Relaxed structures: P41212 SiO2(101) on P21 Te2O5(10-1)

2 cells of SiO2(101) on 2 of Te2O5(10-1), with [11-1] along [010]; the film is strained by −2.6% and −4.7% in the plane and −0.7% along its normal. The learned potential PET-MAD placed the film on the substrate, for up to three pairs of terminations. DFT then relaxed up to 6 Å on each side of the interface, with the rest of the substrate held and the rest of the film rigid, and the same atoms of each slab alone.

The interface (160 O, 40 Si and 32 Te atoms), relaxed in r2SCAN+rVV10:
232
Lattice="-9.3615 0 0 -4.6808 -8.3112 0 0 0 53.76" pbc="T T F"
O -10.282 -6.954 7.4
O -5.601 -6.954 7.4
O -6.053 -1.431 7.912
O -1.373 -1.431 7.912
Te -9.463 -2.913 8.509
Te -4.783 -2.913 8.509
Te -9.876 -8.155 8.654
Te -5.196 -8.155 8.654
O -8.536 -1.233 8.955
O -3.856 -1.233 8.955
O -7.769 -3.708 9.158
O -3.088 -3.708 9.158
O -13.225 -6.954 9.481
O -8.544 -6.954 9.481
O -10.889 -8.264 10.26
O -6.208 -8.264 10.26
O -10.103 -3.033 10.357
O -5.422 -3.033 10.357
O -11.181 -5.562 10.453
O -6.5 -5.562 10.453
Te -7.087 -3.803 11.013
Te -2.406 -3.803 11.013
Te -12.19 -7.09 11.093
Te -7.51 -7.09 11.093
O -8.379 -0.31 11.736
O -3.698 -0.31 11.736
O -8.619 -5.717 11.953
O -3.938 -5.717 11.953
O -10.991 -7.137 12.645
O -6.311 -7.137 12.645
O -10.682 -4.25 12.797
O -6.001 -4.25 12.797
Te -9.866 -5.773 13.517
Te -5.186 -5.773 13.517
Te -9.352 -0.771 13.487
Te -4.672 -0.771 13.487
O -8.923 -7.326 14.114
O -4.242 -7.326 14.114
O -7.709 -1.413 14.109
O -3.029 -1.413 14.109
O -8.651 -4.667 14.484
O -3.97 -4.667 14.484
O -10.992 -6.002 15.062
O -6.311 -6.002 15.062
O -6.583 -3.343 15.432
O -1.902 -3.343 15.432
O -5.369 -0.944 15.437
O -0.688 -0.944 15.437
Te -7.526 -4.896 16.029
Te -2.845 -4.896 16.029
Te -7.012 -1.586 16.059
Te -2.331 -1.586 16.059
O -8.377 -6.415 16.68
O -3.696 -6.415 16.68
O -8.637 -3.568 16.928
O -3.957 -3.568 16.928
O -10.978 -4.968 17.547
O -6.297 -4.968 17.547
O -6.036 -2.12 17.795
O -1.356 -2.12 17.795
Te -9.352 -6.949 18.416
Te -4.672 -6.949 18.416
Te -9.866 -3.639 18.445
Te -5.186 -3.639 18.445
O -12.39 -7.591 19.038
O -7.709 -7.591 19.038
O -8.923 -5.192 19.043
O -4.242 -5.192 19.043
O -8.651 -2.533 19.413
O -3.97 -2.533 19.413
O -10.992 -3.868 19.991
O -6.311 -3.868 19.991
O -10.05 -7.122 20.366
O -5.369 -7.122 20.366
O -6.583 -1.209 20.36
O -1.902 -1.209 20.36
Te -11.693 -7.764 20.988
Te -7.012 -7.764 20.988
Te -7.526 -2.762 20.958
Te -2.845 -2.762 20.958
O -8.324 -4.281 21.643
O -3.672 -4.269 21.735
O -8.639 -1.414 21.785
O -3.955 -1.427 21.866
O -10.931 -2.804 22.473
O -6.266 -2.75 22.555
O -6.044 -8.272 22.676
O -10.688 -8.187 22.744
Te -9.685 -4.694 23.268
Te -4.973 -4.598 23.37
Te -9.775 -1.411 23.361
Te -5.119 -1.348 23.458
O -8.098 -5.649 23.922
O -8.92 -3.06 23.961
O -4.262 -2.978 24.085
O -8.528 -0.308 24.177
O -3.817 -0.231 24.247
O -3.608 -5.551 24.365
O -1.553 -1.689 24.868
O -6.213 -1.462 25.037
O -10.372 -4.986 25.056
O -6.25 -7.254 25.154
O -6.006 -4.523 25.207
Te -7.328 -5.766 25.632
Te -2.671 -0.49 25.864
O -11.558 -7.205 25.999
Te -7.628 -0.681 26.046
Te -12.068 -5.348 26.059
O -8.267 -7.133 26.57
O -3.746 -1.645 26.676
O -7.955 -4.578 26.974
O -1.229 -0.502 27.189
O -4.25 -5.864 27.397
O -6.61 -1.183 27.622
O -9.907 -5.753 28.501
Si -8.575 -4.834 28.497
Si -1.515 -0.927 28.732
O -2.2 -2.377 28.808
Si -3.908 -5.902 28.986
O -8.864 -3.35 28.994
O -4.893 -2.557 29.078
Si -5.95 -1.349 29.072
O -12.081 -6.977 29.221
O -7.122 -8.078 29.361
O -9.905 -8.281 29.528
O -7.505 -5.486 29.486
Si -10.53 -6.798 29.602
O -3.336 -4.526 29.628
O -9.497 -0.953 29.576
Si -3.446 -2.921 29.667
O -5.138 -6.381 29.887
Si -6.683 -6.72 30.097
Si -8.625 -2.204 30.112
O -7.082 -1.752 30.179
O -10.284 -6.187 31.08
O -3.25 -2.216 31.114
O -9.13 -2.732 31.56
O -6.97 -6.893 31.662
O -12.048 -7.452 32.549
Si -10.913 -6.308 32.567
O -5.047 -3.296 32.554
Si -3.904 -2.168 32.581
O -11.538 -4.887 32.996
O -4.517 -0.732 32.996
O -5.119 -8.219 33.118
Si -6.23 -7.059 33.076
O -7.459 -4.063 33.118
Si -8.57 -2.904 33.076
O -5.511 -5.69 33.536
O -7.851 -1.534 33.536
Si -12.945 -8.29 33.598
Si -5.924 -4.135 33.598
O -9.797 -6.632 33.685
O -2.776 -2.476 33.685
Si -8.909 -7.904 34.105
O -7.369 -7.45 34.138
Si -11.25 -3.749 34.105
O -9.709 -3.295 34.138
O -12.709 -7.681 35.075
O -5.687 -3.526 35.075
O -11.636 -4.24 35.591
O -4.614 -0.085 35.591
O -7.439 -4.724 36.546
O -0.417 -0.569 36.546
Si -13.328 -7.74 36.563
Si -6.307 -3.584 36.563
O -4.585 -6.313 36.984
O -6.926 -2.157 36.984
O -9.868 -5.489 37.106
Si -10.979 -4.329 37.064
O -2.846 -1.333 37.106
Si -3.957 -0.174 37.064
O -7.919 -7.115 37.524
O -10.26 -2.96 37.524
Si -8.333 -5.56 37.585
Si -1.312 -1.405 37.585
O -12.205 -8.057 37.673
O -5.184 -3.902 37.673
Si -4.297 -5.174 38.093
O -2.756 -4.721 38.125
Si -6.637 -1.018 38.093
O -5.096 -0.565 38.125
O -8.096 -4.951 39.063
O -1.075 -0.795 39.063
O -4.683 -5.666 39.578
O -7.023 -1.51 39.578
O -9.847 -6.15 40.534
O -2.826 -1.994 40.534
Si -8.715 -5.01 40.55
Si -1.694 -0.854 40.55
O -6.994 -7.739 40.971
O -9.334 -3.583 40.971
O -12.276 -6.914 41.094
Si -4.026 -5.755 41.052
O -5.255 -2.758 41.094
Si -6.366 -1.599 41.052
O -3.307 -4.385 41.512
O -5.647 -0.229 41.512
Si -10.741 -6.986 41.573
Si -3.72 -2.83 41.573
O -7.593 -5.327 41.66
O -9.933 -1.172 41.66
Si -6.706 -6.618 42.137
O -5.175 -6.122 42.11
Si -9.046 -2.462 42.137
O -7.515 -1.967 42.11
O -10.609 -6.123 42.91
O -3.588 -1.967 42.91
O -6.935 -7.178 43.665
O -9.275 -3.022 43.665
Si -11.416 -5.762 44.247
Si -4.395 -1.607 44.247
O -12.619 -6.854 44.392
O -2.672 -4.289 44.394
O -5.598 -2.698 44.392
O -5.012 -0.134 44.394
Si -6.635 -6.901 45.273
O -6.165 -5.345 45.273
Si -8.975 -2.746 45.273
O -8.505 -1.19 45.273
O -10.224 -5.899 45.356
O -3.203 -1.743 45.356
Si -12.956 -7.945 45.557
Si -5.935 -3.789 45.557
Si -9.798 -7.43 45.673
Si -2.776 -3.274 45.673
O -5.238 -7.587 45.906
O -7.578 -3.432 45.906
O -8.123 -7.241 46.035
O -10.463 -3.086 46.035
O -11.344 -7.931 46.315
O -4.323 -3.776 46.315

The strained slab of P41212 SiO2(101) alone (80 O and 40 Si atoms), relaxed in r2SCAN+rVV10:
120
Lattice="-9.3615 0 0 -4.6808 -8.3112 0 0 0 32" pbc="T T F"
O -7.616 -4.584 6.744
O -5.15 -7.056 7.412
O -10.169 -5.216 7.729
O -2.458 -1.398 7.711
Si -8.711 -4.39 7.8
O -3.754 -4.07 7.939
Si -6.234 -8.257 8.067
O -10.503 -7.792 8.069
O -9.257 -2.837 8.076
O -5.054 -1.965 8.141
Si -4.457 -5.665 8.197
Si -3.507 -2.494 8.428
O -7.436 -7.265 8.468
Si -6.151 -0.94 8.485
O -12.456 -6.327 8.746
Si -10.853 -6.284 8.673
O -0.573 -0.56 9.218
O -5.596 -5.361 9.29
O -8.18 -4.837 9.337
Si -9.023 -1.884 9.318
O -7.435 -1.353 9.255
Si -7.096 -5.993 9.444
O -3.326 -2.244 10.065
O -10.308 -6.278 10.193
O -9.241 -2.626 10.725
O -7.069 -6.8 10.841
O -12.06 -7.458 11.649
Si -3.888 -2.168 11.616
Si -10.931 -6.313 11.676
O -5.057 -3.272 11.651
O -11.548 -4.884 12.09
O -4.527 -0.728 12.09
O -5.129 -8.215 12.212
Si -6.24 -7.056 12.17
O -7.469 -4.059 12.212
Si -8.58 -2.9 12.17
O -5.521 -5.686 12.63
O -7.861 -1.53 12.63
Si -12.955 -8.287 12.692
Si -5.934 -4.131 12.692
O -9.807 -6.628 12.779
O -2.786 -2.473 12.779
Si -8.919 -7.901 13.199
O -7.379 -7.447 13.232
Si -11.26 -3.745 13.199
O -9.719 -3.291 13.232
O -12.719 -7.678 14.169
O -5.697 -3.522 14.169
O -11.646 -4.237 14.685
O -4.624 -0.081 14.685
O -7.449 -4.721 15.64
O -0.427 -0.565 15.64
Si -13.338 -7.736 15.657
Si -6.317 -3.58 15.657
O -4.595 -6.309 16.078
O -6.936 -2.154 16.078
O -9.878 -5.485 16.2
Si -10.989 -4.326 16.158
O -2.857 -1.329 16.2
Si -3.967 -0.17 16.158
O -7.929 -7.112 16.618
O -10.27 -2.956 16.618
Si -8.343 -5.557 16.68
Si -1.321 -1.401 16.68
O -12.215 -8.054 16.767
O -5.194 -3.898 16.767
Si -4.307 -5.17 17.187
O -2.766 -4.717 17.22
Si -6.647 -1.015 17.187
O -5.106 -0.561 17.22
O -8.106 -4.947 18.157
O -1.085 -0.792 18.157
O -4.692 -5.662 18.672
O -7.033 -1.507 18.672
O -9.857 -6.146 19.628
Si -8.725 -5.006 19.645
O -2.836 -1.99 19.628
Si -1.704 -0.85 19.645
O -7.004 -7.735 20.066
Si -4.036 -5.751 20.146
O -9.344 -3.579 20.066
Si -6.376 -1.595 20.146
O -12.286 -6.911 20.188
O -5.265 -2.755 20.188
O -3.317 -4.381 20.606
O -5.657 -0.226 20.606
Si -10.751 -6.982 20.667
Si -3.73 -2.827 20.667
O -7.603 -5.324 20.755
O -9.943 -1.168 20.755
Si -6.715 -6.614 21.231
O -5.185 -6.119 21.204
Si -9.056 -2.459 21.231
O -7.525 -1.963 21.204
O -10.619 -6.119 22.004
O -3.598 -1.964 22.004
O -6.945 -7.174 22.759
O -9.286 -3.018 22.759
Si -11.426 -5.759 23.341
Si -4.405 -1.603 23.341
O -12.629 -6.85 23.486
O -2.682 -4.286 23.488
O -5.608 -2.695 23.486
O -5.022 -0.13 23.488
Si -6.645 -6.898 24.367
O -6.175 -5.342 24.367
Si -8.985 -2.742 24.367
O -8.515 -1.186 24.367
O -10.234 -5.895 24.451
O -3.213 -1.74 24.451
Si -12.966 -7.941 24.651
Si -5.945 -3.786 24.651
Si -9.808 -7.426 24.767
Si -2.786 -3.27 24.767
O -5.248 -7.584 25
O -7.588 -3.428 25
O -8.133 -7.238 25.129
O -10.474 -3.082 25.129
O -11.354 -7.928 25.409
O -4.333 -3.772 25.409
